Crystal record: Ba4WSnO8 (P4/mmm)

Ba4WSnO8 was built from Sr4MnSnO8 (P4/mmm; itself a constructed crystal) by replacing Mn by W, then replacing Sr by Ba.

Method
VASP relaxed the cell in r2SCAN, with PBE PAW potentials (O, Sn_d, Ba_sv_GW, W_sv), a 520 eV cutoff, Gaussian smearing of 0.1 eV. A copy was also relaxed with PBEsol (VASP) and the machine-learned potential MACE-MPA-0.

Computing times, on virtual CPUs of a shared Intel Xeon server
Method | k-points | One run
r2SCAN (VASP) | 9×9×3 | 3.7 min on 4 CPUs
PBEsol (VASP) | 9×9×3 | 4.1 min on 2 CPUs
SCAN (VASP) | 9×9×3 | 2.4 min on 8 CPUs
mBEEF (VASP) | 9×9×3 | 3.9 min on 4 CPUs
MACE-MPA-0 | n/a | under 1 s on 1 CPU
One run is the wall time to compute the 14-atom cell from scratch, at fixed geometry with those k-points, plus any analysis of its bands, orbitals and charges, which differs between methods.

Optical values are for the mean permittivity over polarisations, from direct transitions, broadened by 0.1 eV or more, and lack excitons, local fields and phonons. They have a k-mesh of their own (14×14×4), which can leave them a few per cent off. Free electrons have Gaussian fillings of 0.2 eV here, and an assumed damping of 0.1 eV. In tests on transparent crystals, the index at 589 nm was typically 11% too high in PBEsol and 6% too high in r2SCAN. In tests on known metals, the reflectance of orange or red light was typically 5 points off, but up to 30 in coloured ones such as copper and gold. In tests on known crystals, the index and extinction at 193 nm were typically 0.1 off, and at times 0.6.

Structure
The crystal is tetragonal (P4/mmm). Its primitive cell in POSCAR format:
Ba4WSnO8
1.0
4.0706 0 0
0 0 -4.0706
0 13.4991 0
O W Ba Sn
8 1 4 1
Direct
0 0.5 0.5
0.5 0 0.5
0 0.5 0
0.5 0 0
0 0 0.1543
0 0 0.8457
0.5 0.5 0.3445
0.5 0.5 0.6555
0 0 0
0 0 0.3522
0 0 0.6478
0.5 0.5 0.1473
0.5 0.5 0.8527
0.5 0.5 0.5

Properties
Property | Method and value
Formation energy (eV/atom) | r2SCAN gives −2.652, PBEsol gives −2.518
Volume per atom (Å³) | r2SCAN gives 15.98, PBEsol gives 15.66, MACE-MPA-0 gives 16.85
Reflectance at 589 nm (%) | r2SCAN gives 6.4, PBEsol gives 8.6
Refractive index at 589 nm | r2SCAN gives 1.65, PBEsol gives 1.82
Extinction coefficient at 193 nm | r2SCAN gives 0.57, PBEsol gives 0.83
Bulk modulus (GPa) | MACE-MPA-0 gives 92

It has no band gap in r2SCAN, and the states at the Fermi level are mainly W d. The hybrid HSE06 in the program VASP has no result, as it failed a test of convergence.

Stability
At 0 K, MACE-MPA-0 finds it unstable, with imaginary vibration in a supercell of 56 atoms (down to 445i cm⁻¹).